Relaxed structures from a DFT study of these cases:
- bis(ethylcyclopentadienyl)ruthenium adsorbed on a full inhibitor layer of aniline (bound by aniline → C6H6N* + ½ H2; 3.4 per nm²) on bare WC(0001), ending in W
- the reaction Ru(EtCp)2 → C14H17Ru* + H* (by C-H scission; Ru(EtCp)2 = bis(ethylcyclopentadienyl)ruthenium) at a full inhibitor layer of aniline (bound by aniline → C6H6N* + ½ H2; 3.4 per nm²) on bare WC(0001), ending in W
- the reaction [C6H5N]H* + Ru(EtCp)2 → [C6H5N]Ru(EtCp)* + EtCpH (Ru(EtCp)2 = bis(ethylcyclopentadienyl)ruthenium) at a full inhibitor layer of aniline (bound by aniline → C6H6N* + ½ H2; 3.4 per nm²) on bare WC(0001), ending in W
- bis(ethylcyclopentadienyl)ruthenium adsorbed on a full inhibitor layer of aniline (bound by aniline → C6H6N* + ½ H2; 3.4 per nm²), less one molecule per cell, on bare WC(0001), ending in W
- the reaction Ru(EtCp)2 → C14H17Ru* + H* (by C-H scission; Ru(EtCp)2 = bis(ethylcyclopentadienyl)ruthenium) at a full inhibitor layer of aniline (bound by aniline → C6H6N* + ½ H2; 3.4 per nm²), less one molecule per cell, on bare WC(0001), ending in W

They can include metastable forms and reference structures, such as a clean host or a free molecule. Learned potentials proposed many of the starting structures, and made any amorphous part.

A slab (C62H30N2RuW48), relaxed in r2SCAN+rVV10 with the first 36 atoms held:
143
Lattice="10.0706 0 0 -5.0353 8.7213 0 0 0 30" pbc="T T F"
W 0 0 6
W 5.035 0 6
W 2.518 1.454 6
W 7.553 1.454 6
W 0 2.907 6
W 5.035 2.907 6
W -2.518 4.361 6
W 2.518 4.361 6
W 0 5.814 6
W 5.035 5.814 6
W -2.518 7.268 6
W 2.518 7.268 6
C 1.679 0 7.416
C 6.714 0 7.416
C -0.839 1.454 7.416
C 4.196 1.454 7.416
C 1.679 2.907 7.416
C 6.714 2.907 7.416
C -0.839 4.361 7.416
C 4.196 4.361 7.416
C -3.357 5.814 7.416
C 1.679 5.814 7.416
C -0.839 7.268 7.416
C 4.196 7.268 7.416
W 0 0 8.833
W 5.035 0 8.833
W 2.518 1.454 8.833
W 7.553 1.454 8.833
W 0 2.907 8.833
W 5.035 2.907 8.833
W -2.518 4.361 8.833
W 2.518 4.361 8.833
W 0 5.814 8.833
W 5.035 5.814 8.833
W -2.518 7.268 8.833
W 2.518 7.268 8.833
C -0.839 1.454 10.247
C 6.712 5.813 10.25
C -0.84 7.267 10.244
C 1.677 0.002 10.251
C 4.193 1.459 10.253
C 1.68 2.908 10.258
C 6.712 2.912 10.251
C -0.84 4.359 10.253
C 4.193 4.362 10.253
C 1.686 5.813 10.256
C 4.193 7.267 10.253
C 1.683 8.719 10.251
W 5.034 0 11.656
W 10.066 0.002 11.666
W 2.514 1.458 11.672
W 7.556 1.455 11.66
W -0.002 2.901 11.669
W 5.034 2.913 11.669
W 2.52 4.36 11.682
W 7.55 4.362 11.674
W 0.006 5.814 11.661
W 5.029 5.811 11.667
W -2.512 7.268 11.659
W 2.524 7.268 11.684
C 4.187 1.466 13.107
C 9.224 1.452 13.096
C 1.687 2.884 13.14
C 6.725 2.91 13.102
C 4.188 4.347 13.109
C -0.845 4.352 13.09
C -3.353 5.82 13.09
C 1.687 5.819 13.127
C -0.826 7.257 13.087
C 4.18 7.267 13.111
C -3.36 8.714 13.093
C 1.699 8.705 13.083
W 5.036 0.03 14.424
W 5.045 5.825 14.436
W -2.547 7.265 14.423
W 5.045 8.701 14.435
W 2.502 1.401 14.51
W 7.536 1.448 14.481
W -0.014 2.876 14.493
W 5.067 2.952 14.514
W 2.499 4.346 14.522
W -2.518 4.414 14.519
W 0.018 5.776 14.454
W 2.551 7.289 14.617
C 6.599 0.103 15.964
C -0.907 4.46 16.05
C 5.201 0.008 16.513
C 4.512 1.269 16.473
C 1.384 5.364 16.471
C -0.068 5.628 16.527
C 7.338 1.261 16.563
C 6.599 2.52 16.552
N 3.101 1.258 16.703
C 5.148 2.559 16.654
C -0.431 3.223 16.664
C 1.94 4.04 16.713
N 2.311 6.445 16.755
C 0.922 3.006 16.867
H 7.102 3.399 16.957
H 2.779 0.389 17.123
H -1.113 2.499 17.066
H 3.18 6.086 17.144
H 4.804 7.893 17.136
H -0.17 7.949 17.186
H 8.101 1.049 17.305
H 2.857 2.027 17.315
H 4.665 3.287 17.295
H -0.473 6.27 17.304
H 1.135 2.094 17.407
H 2.781 4.012 17.411
H 1.93 7.14 17.392
H -2.854 6.804 17.539
C -4.64 8.071 18.006
C -3.34 7.504 18.213
H 4.642 0.651 19.023
H 5.174 4.058 19.017
H -2.142 4.678 19.03
C 0.105 0.197 19.118
H 9.278 0.78 19.26
H 7.326 3.06 19.383
H 2.878 5.409 19.478
H -0.975 6.943 19.514
C -2.816 8.006 19.455
C -2.176 3.898 19.795
C 4.982 4.724 19.843
Ru 5.431 6.868 19.84
C 1.223 0.157 20.005
C 4.461 0.291 20.037
H -1.156 3.552 19.968
C -1.463 7.763 20.05
C 3.773 5.446 20.082
H 5.432 0.079 20.49
H 3.996 1.102 20.602
H 1.316 0.705 20.932
C 5.904 5.011 20.9
C 7.264 4.415 21.084
H -1.581 7.428 21.085
C 3.939 6.19 21.289
H -2.155 5.16 21.549
H 3.199 6.826 21.75
H 7.187 3.591 21.805
C 5.249 5.921 21.79
H 5.675 6.324 22.697

A slab (C48H12N2W48), relaxed in r2SCAN+rVV10 with the first 36 atoms held:
110
Lattice="10.0706 0 0 -5.0353 8.7213 0 0 0 25" pbc="T T F"
W 0 0 6
W 5.035 0 6
W 2.518 1.454 6
W 7.553 1.454 6
W 0 2.907 6
W 5.035 2.907 6
W -2.518 4.361 6
W 2.518 4.361 6
W 0 5.814 6
W 5.035 5.814 6
W -2.518 7.268 6
W 2.518 7.268 6
C 1.679 0 7.416
C 6.714 0 7.416
C -0.839 1.454 7.416
C 4.196 1.454 7.416
C 1.679 2.907 7.416
C 6.714 2.907 7.416
C -0.839 4.361 7.416
C 4.196 4.361 7.416
C -3.357 5.814 7.416
C 1.679 5.814 7.416
C -0.839 7.268 7.416
C 4.196 7.268 7.416
W 0 0 8.833
W 5.035 0 8.833
W 2.518 1.454 8.833
W 7.553 1.454 8.833
W 0 2.907 8.833
W 5.035 2.907 8.833
W -2.518 4.361 8.833
W 2.518 4.361 8.833
W 0 5.814 8.833
W 5.035 5.814 8.833
W -2.518 7.268 8.833
W 2.518 7.268 8.833
C -0.839 1.454 10.246
C -0.84 7.268 10.244
C 1.678 0.002 10.252
C 4.194 1.459 10.253
C 1.68 2.908 10.258
C 6.712 2.912 10.251
C -0.84 4.359 10.252
C 4.193 4.362 10.253
C 1.686 5.813 10.256
C 6.712 5.813 10.25
C 4.193 7.267 10.253
C 1.682 8.719 10.251
W 5.034 0 11.657
W 10.066 0.002 11.666
W 2.515 1.457 11.672
W 7.555 1.456 11.66
W -0.002 2.9 11.667
W 5.034 2.913 11.67
W 2.521 4.36 11.682
W 7.55 4.363 11.672
W 0.006 5.815 11.661
W 5.029 5.811 11.668
W -2.511 7.268 11.661
W 2.525 7.268 11.684
C 4.187 1.467 13.109
C 9.222 1.452 13.094
C 1.687 2.882 13.138
C 6.723 2.912 13.101
C 4.189 4.347 13.111
C -0.846 4.351 13.086
C -3.353 5.822 13.09
C 1.689 5.819 13.124
C -0.826 7.257 13.092
C 4.182 7.266 13.109
C -3.359 8.713 13.097
C 1.697 8.706 13.082
W 5.039 0.036 14.429
W 5.048 5.827 14.439
W -2.548 7.262 14.429
W 5.041 8.699 14.434
W 2.501 1.404 14.51
W 7.532 1.448 14.479
W -0.016 2.874 14.488
W 5.067 2.953 14.522
W 2.498 4.344 14.521
W -2.519 4.412 14.513
W 0.022 5.767 14.45
W 2.554 7.292 14.614
C 6.606 0.098 15.956
C -0.908 4.45 16.033
C 5.209 0.004 16.516
C 4.523 1.268 16.477
C 1.378 5.352 16.451
C -0.075 5.622 16.518
C 7.346 1.251 16.564
C 6.608 2.509 16.566
N 3.111 1.242 16.715
C 5.157 2.56 16.666
C -0.437 3.215 16.654
C 1.936 4.028 16.704
N 2.306 6.434 16.734
C 0.917 2.994 16.851
H 7.113 3.381 16.98
H 2.804 0.352 17.091
H -1.121 2.498 17.062
H 3.181 6.068 17.093
H -0.144 7.962 17.219
H 8.111 1.032 17.302
H 2.859 1.992 17.347
H -0.483 6.24 17.311
H 1.13 2.081 17.39
H 4.701 3.267 17.355
H 2.766 4.006 17.414
H 1.933 7.118 17.385

A slab (C62H30N2RuW48), relaxed in r2SCAN+rVV10 with the first 36 atoms held:
143
Lattice="10.0706 0 0 -5.0353 8.7213 0 0 0 30" pbc="T T F"
W 0 0 6
W 5.035 0 6
W 2.518 1.454 6
W 7.553 1.454 6
W 0 2.907 6
W 5.035 2.907 6
W -2.518 4.361 6
W 2.518 4.361 6
W 0 5.814 6
W 5.035 5.814 6
W -2.518 7.268 6
W 2.518 7.268 6
C 1.679 0 7.416
C 6.714 0 7.416
C -0.839 1.454 7.416
C 4.196 1.454 7.416
C 1.679 2.907 7.416
C 6.714 2.907 7.416
C -0.839 4.361 7.416
C 4.196 4.361 7.416
C -3.357 5.814 7.416
C 1.679 5.814 7.416
C -0.839 7.268 7.416
C 4.196 7.268 7.416
W 0 0 8.833
W 5.035 0 8.833
W 2.518 1.454 8.833
W 7.553 1.454 8.833
W 0 2.907 8.833
W 5.035 2.907 8.833
W -2.518 4.361 8.833
W 2.518 4.361 8.833
W 0 5.814 8.833
W 5.035 5.814 8.833
W -2.518 7.268 8.833
W 2.518 7.268 8.833
C 4.196 1.459 10.247
C -0.841 7.269 10.246
C 1.675 0 10.254
C -0.836 1.449 10.25
C 1.681 2.909 10.252
C 6.715 2.913 10.252
C -0.841 4.36 10.253
C 4.197 4.366 10.252
C 1.683 5.818 10.254
C 6.712 5.811 10.255
C 4.192 7.264 10.261
C 1.681 8.719 10.252
W 2.519 1.452 11.663
W 7.557 1.456 11.659
W -0.002 2.902 11.66
W 5.039 2.917 11.662
W -2.518 4.365 11.679
W 2.521 4.369 11.668
W 0.001 5.816 11.659
W 5.032 5.811 11.677
W -2.518 7.264 11.662
W 2.515 7.266 11.686
W -0.002 8.72 11.655
W 5.025 8.716 11.681
C 9.233 1.449 13.098
C 4.219 1.467 13.079
C 1.686 2.916 13.093
C 6.727 2.919 13.092
C -0.835 4.347 13.101
C 4.193 4.362 13.103
C -3.34 5.804 13.121
C 1.675 5.824 13.124
C 4.154 7.24 13.135
C -0.846 7.262 13.075
C -3.373 8.7 13.107
C 1.673 8.702 13.097
W 2.56 1.459 14.411
W 7.521 1.453 14.445
W 4.973 0.029 14.459
W 0.035 2.884 14.47
W 5.045 2.953 14.494
W 2.528 4.363 14.491
W -0.016 5.81 14.458
W 5.065 5.82 14.474
W -2.512 7.267 14.45
W 5.031 8.626 14.499
W -2.468 4.381 14.554
W 2.459 7.27 14.62
H 0.853 1.316 15.334
C 6.527 0.239 15.963
C -0.818 4.44 16.149
C 5.796 7.381 16.243
C 6.651 2.642 16.317
C 7.378 1.361 16.479
C -0.197 3.193 16.629
C 1.405 5.506 16.605
C -0.036 5.625 16.588
C 5.191 0.192 16.674
C 5.2 2.663 16.717
C 1.21 3.107 16.739
H 7.204 3.516 16.696
C 2.088 4.249 16.714
H -2.513 8.703 16.736
H 4.545 5.547 16.848
N 2.236 6.645 16.842
C -3.02 7.77 16.924
H -0.796 2.364 16.962
C 5.409 6.18 17.047
H 1.619 2.17 17.118
H -0.518 6.443 17.093
C 4.711 1.419 17.207
H -0.127 8.03 17.242
H 8.076 1.181 17.282
H 4.885 3.527 17.291
H 2.99 4.22 17.323
H 3.095 6.438 17.348
H 1.748 7.386 17.328
C -2.688 6.879 17.99
C 6.399 5.859 18.051
N 3.834 1.43 18.252
H 3.28 0.612 18.461
H 3.389 2.307 18.472
H 6.592 3.78 18.489
Ru 5.486 7.767 18.518
H -1.835 6.954 18.648
H 7.711 0.021 18.842
H -0.409 1.887 18.88
C 6.429 4.716 19.026
C 3.629 8.655 19.342
C -0.386 0.928 19.375
H 5.447 4.616 19.499
H -1.56 4.807 19.605
H 2.699 5.978 19.583
C -2.545 4.835 20.078
C 4.046 7.54 20.137
C 0.672 0.446 20.199
H 1.58 0.976 20.448
C 3.217 6.343 20.477
H -2.62 5.762 20.648
C 5.336 7.869 20.668
H 7.471 3.999 20.777
H 3.871 5.532 20.812
H 1.509 7.449 21.234
H -4.155 7.239 21.327
C 2.187 6.658 21.564
H 1.589 5.777 21.805
H 2.677 7.001 22.477

A slab (C62H30N2RuW48), relaxed in r2SCAN+rVV10 with the first 36 atoms held:
143
Lattice="10.0706 0 0 -5.0353 8.7213 0 0 0 30" pbc="T T F"
W 0 0 6
W 5.035 0 6
W 2.518 1.454 6
W 7.553 1.454 6
W 0 2.907 6
W 5.035 2.907 6
W -2.518 4.361 6
W 2.518 4.361 6
W 0 5.814 6
W 5.035 5.814 6
W -2.518 7.268 6
W 2.518 7.268 6
C 1.679 0 7.416
C 6.714 0 7.416
C -0.839 1.454 7.416
C 4.196 1.454 7.416
C 1.679 2.907 7.416
C 6.714 2.907 7.416
C -0.839 4.361 7.416
C 4.196 4.361 7.416
C -3.357 5.814 7.416
C 1.679 5.814 7.416
C -0.839 7.268 7.416
C 4.196 7.268 7.416
W 0 0 8.833
W 5.035 0 8.833
W 2.518 1.454 8.833
W 7.553 1.454 8.833
W 0 2.907 8.833
W 5.035 2.907 8.833
W -2.518 4.361 8.833
W 2.518 4.361 8.833
W 0 5.814 8.833
W 5.035 5.814 8.833
W -2.518 7.268 8.833
W 2.518 7.268 8.833
C -0.835 1.449 10.25
C 4.196 1.46 10.25
C 1.681 5.814 10.249
C -0.844 7.267 10.245
C 1.678 8.719 10.248
C 1.677 0.001 10.254
C 1.684 2.908 10.252
C 6.713 2.912 10.254
C -0.842 4.361 10.251
C 4.197 4.362 10.256
C 6.711 5.811 10.256
C 4.197 7.264 10.257
W -0.006 8.72 11.65
W 2.523 1.452 11.668
W 7.555 1.456 11.658
W 0.002 2.905 11.654
W 5.038 2.916 11.674
W 2.523 4.366 11.673
W 7.548 4.363 11.682
W -0.003 5.816 11.659
W 5.036 5.809 11.679
W -2.52 7.264 11.667
W 2.516 7.259 11.67
W 5.033 8.719 11.678
C -0.843 1.459 13.091
C 4.218 1.461 13.091
C 1.702 2.92 13.093
C 6.722 2.912 13.116
C -0.844 4.366 13.089
C 4.192 4.353 13.124
C -3.35 5.803 13.127
C 1.661 5.815 13.105
C -0.854 7.263 13.085
C 4.187 7.252 13.111
C -3.357 8.707 13.112
C 1.663 8.71 13.072
W 7.546 1.41 14.436
W 2.58 1.471 14.437
W 0.035 2.948 14.443
W 4.993 0.008 14.458
W 5.061 2.918 14.529
W -2.473 4.364 14.538
W 2.518 4.401 14.529
W -0.021 5.83 14.481
W 5.031 5.814 14.485
W -2.522 7.257 14.46
W 2.457 7.273 14.487
W 5.043 8.634 14.507
H 0.848 1.354 15.244
C -0.797 4.347 16.063
C 1.653 8.664 16.055
C 5.693 7.463 16.286
C 1.36 3.164 16.433
C 7.522 1.095 16.52
C 6.871 2.398 16.506
C -0.109 3.103 16.514
C 5.295 0.033 16.648
C -0.138 5.556 16.683
H -2.199 8 16.668
H 1.859 2.249 16.773
C 5.418 2.507 16.762
C 2.066 4.412 16.78
H 7.447 3.246 16.879
H 3.834 6.398 16.942
C -3.073 7.414 16.974
H 8.432 0.893 17.065
C 4.81 1.274 17.136
H -0.589 2.369 17.141
C 4.891 6.544 17.111
H -0.17 7.875 17.111
C 1.177 5.456 17.201
H -0.802 6.228 17.206
H 5.113 3.374 17.336
H 2.981 4.305 17.358
N 3.789 1.315 18.032
H 3.13 0.548 18.109
C -3.097 6.479 18.061
H 3.395 2.222 18.224
C 5.652 5.963 18.18
N 1.59 6.3 18.18
H 1.117 7.189 18.244
H 2.584 6.379 18.331
Ru -4.415 8.11 18.54
H -2.262 6.217 18.694
H 4.408 4.35 18.82
H 1.268 2.288 18.89
H 6.871 0.249 19.013
H 8.744 1.684 18.952
H 6.802 3.613 19.163
C 5.155 5.022 19.25
C -0.54 1.113 19.42
C 0.844 1.431 19.389
C 6.258 4.2 19.906
H 4.619 5.587 20.019
C 6.82 0.159 20.101
C 1.534 0.462 20.18
C 4.298 8.676 20.228
H 2.594 0.437 20.386
H 6.976 4.841 20.422
H 2.903 7.052 20.401
H 0.845 8.392 20.363
H 6.792 1.175 20.501
H 5.835 3.513 20.64
C 2.977 8.112 20.661
C -4.479 8.266 20.685
H -4.277 7.42 21.327
H 2.941 8.14 21.756

A slab (C48H12N2W48), relaxed in r2SCAN+rVV10 with the first 36 atoms held:
110
Lattice="10.0706 0 0 -5.0353 8.7213 0 0 0 25" pbc="T T F"
W 0 0 6
W 5.035 0 6
W 2.518 1.454 6
W 7.553 1.454 6
W 0 2.907 6
W 5.035 2.907 6
W -2.518 4.361 6
W 2.518 4.361 6
W 0 5.814 6
W 5.035 5.814 6
W -2.518 7.268 6
W 2.518 7.268 6
C 1.679 0 7.416
C 6.714 0 7.416
C -0.839 1.454 7.416
C 4.196 1.454 7.416
C 1.679 2.907 7.416
C 6.714 2.907 7.416
C -0.839 4.361 7.416
C 4.196 4.361 7.416
C -3.357 5.814 7.416
C 1.679 5.814 7.416
C -0.839 7.268 7.416
C 4.196 7.268 7.416
W 0 0 8.833
W 5.035 0 8.833
W 2.518 1.454 8.833
W 7.553 1.454 8.833
W 0 2.907 8.833
W 5.035 2.907 8.833
W -2.518 4.361 8.833
W 2.518 4.361 8.833
W 0 5.814 8.833
W 5.035 5.814 8.833
W -2.518 7.268 8.833
W 2.518 7.268 8.833
C 9.231 1.448 10.247
C -0.841 7.266 10.248
C 1.678 0 10.251
C 4.197 1.459 10.253
C 1.685 2.908 10.251
C 6.711 2.913 10.255
C -0.843 4.365 10.25
C 4.199 4.36 10.256
C 1.682 5.816 10.251
C 6.713 5.813 10.254
C 4.197 7.265 10.254
C 1.677 8.718 10.251
W -0.002 2.903 11.649
W 10.067 0.001 11.671
W 2.524 1.453 11.668
W 7.551 1.454 11.66
W 5.035 2.913 11.681
W 2.525 4.366 11.669
W 7.546 4.367 11.679
W -0.001 5.818 11.665
W 5.037 5.811 11.674
W -2.517 7.266 11.669
W 2.519 7.259 11.675
W -0.005 8.719 11.657
C 9.217 1.449 13.104
C 4.196 1.457 13.122
C 1.7 2.912 13.074
C 6.716 2.92 13.112
C 4.197 4.347 13.124
C -0.86 4.371 13.081
C -3.35 5.813 13.114
C 1.673 5.816 13.12
C -0.84 7.26 13.094
C 4.201 7.271 13.111
C -3.367 8.719 13.105
C 1.667 8.703 13.079
W 7.495 1.417 14.44
W 0.046 2.943 14.405
W -2.538 7.271 14.445
W 2.51 1.449 14.456
W -2.481 4.373 14.544
W 2.541 4.381 14.521
W -0.01 5.8 14.498
W 5.047 5.824 14.46
W 2.506 7.275 14.508
W -0.037 8.717 14.471
W 5.041 8.693 14.462
W 5.065 2.913 14.557
C -0.733 4.254 16.007
C 1.651 8.683 16.028
C 1.448 2.982 16.221
C 6.77 2.445 16.44
C -0.052 2.935 16.432
C 7.5 1.151 16.495
H 1.932 2.034 16.562
C 2.148 4.212 16.714
C -0.061 5.416 16.692
C 0.27 8.72 16.651
C 5.323 2.49 16.79
H 7.328 3.301 16.83
C 4.767 1.218 17.138
C 1.299 5.288 17.127
H -0.128 7.825 17.113
H 8.292 0.989 17.217
H -0.454 2.378 17.27
H 3.05 4.075 17.304
H -0.696 6.063 17.29
H 5.021 3.324 17.421
H 3.162 0.328 18.029
N 3.723 1.166 18.005
N 1.828 6.192 17.992
H 2.837 6.232 18.001
H 1.412 7.113 17.995
H 3.242 2.022 18.231
